Relaxed structures: ZnTe/MgSe0.4375Te0.5625 on ZnTe(110)

Each layer is strained to the substrate's lattice, and an alloy is one quasirandom cell.

Bulk MgSe0.4375Te0.5625, strained in its (110) plane (16 Mg, 7 Se and 9 Te atoms), relaxed in r2SCAN+rVV10:
32
Lattice="8.6083 0 0 0 12.174 0 0 0 8.9819" pbc="T T T"
Mg 4.301 11.954 1.139
Se 2.131 4.577 1.193
Te 6.46 4.587 1.193
Mg 0.115 6.152 1.243
Se 2.123 10.592 1.18
Se 6.484 10.604 1.197
Mg 0.005 12.064 1.249
Mg 4.17 6.136 1.262
Mg 2.061 3.026 3.247
Mg 6.445 9.036 3.233
Se 0.061 1.416 3.329
Te 4.285 1.43 3.328
Se 0.034 7.683 3.309
Se 4.252 7.677 3.324
Mg 2.141 9.163 3.344
Mg 6.597 2.908 3.377
Mg 0.118 0.007 5.488
Mg 0.018 6.305 5.475
Mg 4.286 6.257 5.476
Se 2.118 10.572 5.541
Te 2.132 4.553 5.565
Te 6.476 4.593 5.558
Te 6.484 10.569 5.551
Mg 4.183 12.072 5.595
Te 0.045 1.402 7.897
Te 4.272 1.424 7.897
Mg 6.478 3.077 7.866
Te 0.037 7.633 7.899
Te 4.252 7.645 7.901
Mg 2.124 9.395 7.858
Mg 2.147 3.185 8
Mg 6.464 9.264 7.998

A superlattice of the two layers (32 Mg, 14 Se, 50 Te and 32 Zn atoms), relaxed in r2SCAN:
128
Lattice="8.6083 0 0 0 12.174 0 0 0 35.1805" pbc="T T T"
Zn 0.012 0.07 1.118
Zn 4.289 0.074 1.143
Te 2.153 4.638 1.144
Te 6.452 4.645 1.131
Zn 0.005 6.15 1.122
Zn 4.295 6.164 1.092
Te 2.152 10.722 1.122
Te 6.453 10.749 1.165
Te 0 1.606 3.26
Te 4.303 1.607 3.278
Zn 2.152 3.12 3.296
Zn 6.455 3.124 3.284
Te 4.306 7.683 3.254
Te 8.606 7.685 3.265
Zn 2.152 9.197 3.273
Zn 6.456 9.205 3.295
Zn 0.001 0.077 5.417
Zn 4.302 0.072 5.422
Te 2.152 4.643 5.447
Te 6.457 4.641 5.44
Zn 4.305 6.166 5.418
Zn 8.607 6.165 5.421
Te 2.151 10.723 5.429
Te 6.457 10.726 5.448
Te 0.002 1.59 7.586
Te 4.303 1.591 7.581
Zn 2.152 3.117 7.602
Zn 6.457 3.112 7.592
Te 0.001 7.682 7.584
Te 4.304 7.682 7.585
Zn 2.152 9.206 7.592
Zn 6.457 9.204 7.603
Zn 0.002 0.07 9.747
Zn 4.303 0.065 9.731
Te 6.457 4.638 9.744
Zn 0.001 6.161 9.738
Zn 4.304 6.161 9.743
Te 2.152 4.636 9.763
Te 2.152 10.716 9.758
Te 6.457 10.719 9.765
Te 0.001 1.593 11.906
Te 4.304 1.597 11.877
Zn 2.152 3.119 11.927
Zn 6.457 3.118 11.9
Te 4.306 7.674 11.91
Te 8.607 7.672 11.903
Zn 2.152 9.194 11.921
Zn 6.457 9.202 11.93
Zn 4.296 0.085 14.021
Zn 0.009 0.078 14.061
Te 2.155 4.631 14.099
Te 6.454 4.626 14.064
Zn 4.306 6.166 14.073
Zn 8.607 6.153 14.057
Te 2.154 10.722 14.077
Te 6.454 10.73 14.088
Te 0.014 1.556 16.24
Te 4.29 1.558 16.195
Zn 6.458 3.059 16.188
Te 0.009 7.689 16.198
Te 4.295 7.687 16.235
Zn 2.147 9.214 16.246
Zn 6.461 9.198 16.244
Zn 2.15 3.109 16.258
Se 2.135 4.495 18.334
Se 6.483 10.523 18.328
Mg 4.301 11.883 18.289
Te 6.471 4.513 18.375
Se 2.126 10.517 18.363
Mg 0.004 11.988 18.428
Mg 4.176 6.036 18.488
Mg 0.126 6.072 18.453
Mg 2.042 2.956 20.388
Mg 6.457 8.964 20.385
Se 0.052 1.337 20.511
Te 4.263 1.346 20.493
Mg 6.576 2.814 20.544
Se 0.045 7.611 20.508
Se 4.261 7.61 20.519
Mg 2.154 9.101 20.538
Te 2.14 4.483 22.705
Te 6.466 4.51 22.716
Mg 0.011 6.209 22.657
Mg 4.291 6.192 22.66
Se 2.123 10.504 22.726
Te 6.487 10.505 22.698
Mg 0.126 12.108 22.661
Mg 4.183 12.004 22.766
Mg 6.463 2.995 25.02
Mg 2.131 9.313 25.026
Te 0.042 1.339 25.058
Te 4.262 1.352 25.066
Mg 2.143 3.119 25.13
Te 0.04 7.558 25.065
Te 4.263 7.578 25.069
Mg 6.473 9.195 25.137
Se 2.138 4.51 27.297
Te 6.467 4.509 27.325
Se 2.126 10.528 27.314
Se 6.483 10.54 27.315
Mg 4.298 11.895 27.296
Mg 0.121 6.076 27.39
Mg 4.181 6.056 27.392
Mg 0.007 11.994 27.384
Mg 2.04 2.958 29.336
Mg 6.457 8.96 29.34
Se 4.261 7.612 29.442
Se 0.048 1.346 29.459
Te 4.264 1.359 29.493
Mg 6.576 2.829 29.503
Se 0.045 7.613 29.451
Mg 2.153 9.1 29.468
Te 2.132 4.511 31.62
Mg 0.001 6.228 31.617
Mg 4.297 6.19 31.586
Te 6.489 10.504 31.642
Mg 0.121 12.113 31.617
Te 6.47 4.521 31.675
Se 2.124 10.507 31.653
Mg 4.19 12.002 31.768
Mg 2.137 9.271 33.919
Te 0.016 1.387 34.001
Mg 2.145 3.11 34.008
Mg 6.464 3.074 34.021
Te 4.273 7.548 34.019
Te 4.289 1.402 34.052
Te 0.024 7.541 34.06
Mg 6.46 9.182 34.06
